Relaxed surfaces of Al2SiTe (I-42d)

Miller indices refer to the conventional cell with roughly a = 6.0 Å, c = 12.0 Å. A slab's termination, or an adsorbate's site, needn't be the most stable one. Unless it was free, the lattice is the bulk crystal's, which may come from another functional.

A (110) slab (12 Al, 6 Si and 6 Te atoms), relaxed in r2SCAN+rVV10:
24
Lattice="7.2768 0 0 -2.4263 6.8604 0 0 0 25.1433" pbc="T T F"
Si -1.155 3.271 6.948
Te 3.662 0.049 7.221
Al -0.951 5.494 7.766
Al 3.985 2.689 7.928
Al 0.01 2.8 9.035
Te 7.208 0.065 9.426
Si 2.311 3.514 9.451
Al 2.228 5.942 9.56
Al 3.415 2.486 11.379
Si 3.571 0.06 11.506
Te 5.986 3.464 11.459
Al -1.164 6.192 11.739
Al 2.474 6.192 13.405
Si 7.209 0.06 13.637
Te 2.348 3.464 13.685
Al -0.224 2.486 13.764
Al -1.41 5.942 15.583
Te 3.57 0.065 15.717
Si 5.949 3.514 15.693
Al 3.648 2.8 16.108
Al 0.347 2.689 17.215
Al 2.687 5.494 17.377
Te 0.023 0.049 17.923
Si 2.483 3.271 18.195

A (101) slab (12 Al, 6 Si and 6 Te atoms), relaxed in r2SCAN+rVV10 with the first 10 atoms held:
24
Lattice="5.9411 0 0 -2.9705 6.6429 0 0 0 29.2967" pbc="T T F"
Al -1.485 4.771 11.539
Te 0 2.658 12.444
Al 4.186 0.665 13.108
Te 2.971 5.315 13.772
Al 1.485 3.202 14.678
Si 2.971 1.329 15.101
Al -1.216 5.98 15.765
Si 0 3.987 16.429
Al 4.456 2.114 16.853
Te 0 0.001 17.758
Te 0.117 5.327 7.074
Te 0.104 1.288 8.326
Al -1.178 3.597 8.405
Al 1.481 5.94 9.245
Si 2.888 4.001 9.843
Al 1.739 1.913 10.368
Si 0.035 6.615 11.12
Al 1.207 4.669 18.404
Te 2.979 2.636 19.165
Al 1.371 0.548 20.06
Si -0.116 5.253 20.404
Al -0.822 2.956 20.838
Al 1.597 6.545 21.422
Si 0.33 1.318 22.168

A (102) slab (20 Al, 10 Si and 10 Te atoms), relaxed in r2SCAN+rVV10:
40
Lattice="5.9411 0 0 0 16.8048 0 0 0 23.0433" pbc="T T F"
Si 3.221 6.385 6.988
Si 3.059 10.555 6.957
Te 2.984 2.145 7.228
Te 2.935 14.691 7.206
Al 2.11 8.467 7.679
Al 1.931 4.579 7.792
Al 1.701 12.283 7.915
Al 1.624 0.002 8.006
Al 4.267 10.674 9.045
Al 3.993 6.374 9.302
Te 5.841 8.417 9.351
Si 5.776 12.562 9.411
Al 4.576 14.663 9.376
Te 5.812 4.235 9.463
Si 5.736 16.797 9.501
Al 4.33 1.962 9.626
Al 1.352 0.162 11.401
Al 1.668 4.201 11.522
Si 2.867 6.319 11.475
Te 2.871 10.511 11.508
Al 1.07 12.604 11.522
Te 2.871 14.697 11.535
Si 2.867 2.084 11.568
Al 1.352 8.241 11.642
Al 4.33 6.441 13.417
Si 5.736 8.411 13.542
Te 5.812 4.168 13.58
Si 5.776 12.645 13.632
Al 3.993 2.028 13.741
Al 4.576 10.545 13.668
Te 5.841 16.791 13.692
Al 4.267 14.534 13.998
Al 1.624 8.401 15.038
Al 1.701 12.925 15.128
Al 1.931 3.823 15.251
Al 2.11 16.74 15.365
Te 2.984 6.258 15.816
Te 2.935 10.516 15.837
Si 3.221 2.018 16.055
Si 3.059 14.652 16.086

A (211) slab (16 Al, 8 Si and 8 Te atoms), relaxed in r2SCAN+rVV10 with the first 13 atoms held:
32
Lattice="7.2768 0 0 0.001 11.115 0 0 0 24.0724" pbc="T T F"
Al 0.111 6.93 10.165
Te 1.213 2.382 10.371
Al 5.954 3.248 10.93
Te 0.001 9.527 11.019
Al 4.742 10.537 11.226
Si 6.065 5.558 11.668
Al 3.749 6.28 11.757
Si 4.852 1.588 12.316
Al 2.536 2.166 12.757
Te 3.639 8.733 12.964
Al 1.104 9.599 13.523
Te 2.426 4.764 13.612
Al 7.168 5.774 13.819
Si 7.103 10.412 7.005
Te 6.364 7.864 7.7
Al 5.222 0.399 8.051
Te 5.118 3.128 8.26
Al 3.947 8.106 8.705
Al 1.094 10.979 9.048
Si 3.435 10.385 9.139
Al 2.909 4.085 9.257
Si 2.473 6.396 9.63
Si 1.246 0.813 14.344
Al 6.181 1.547 14.413
Si 7.133 7.985 14.895
Te 6.297 3.96 15.623
Al 4.76 8.394 15.574
Al 2.932 1.796 15.873
Al 3.7 4.499 16.056
Te 4.9 0.017 16.327
Al 1.71 7.377 16.276
Si 3.754 6.764 17.21
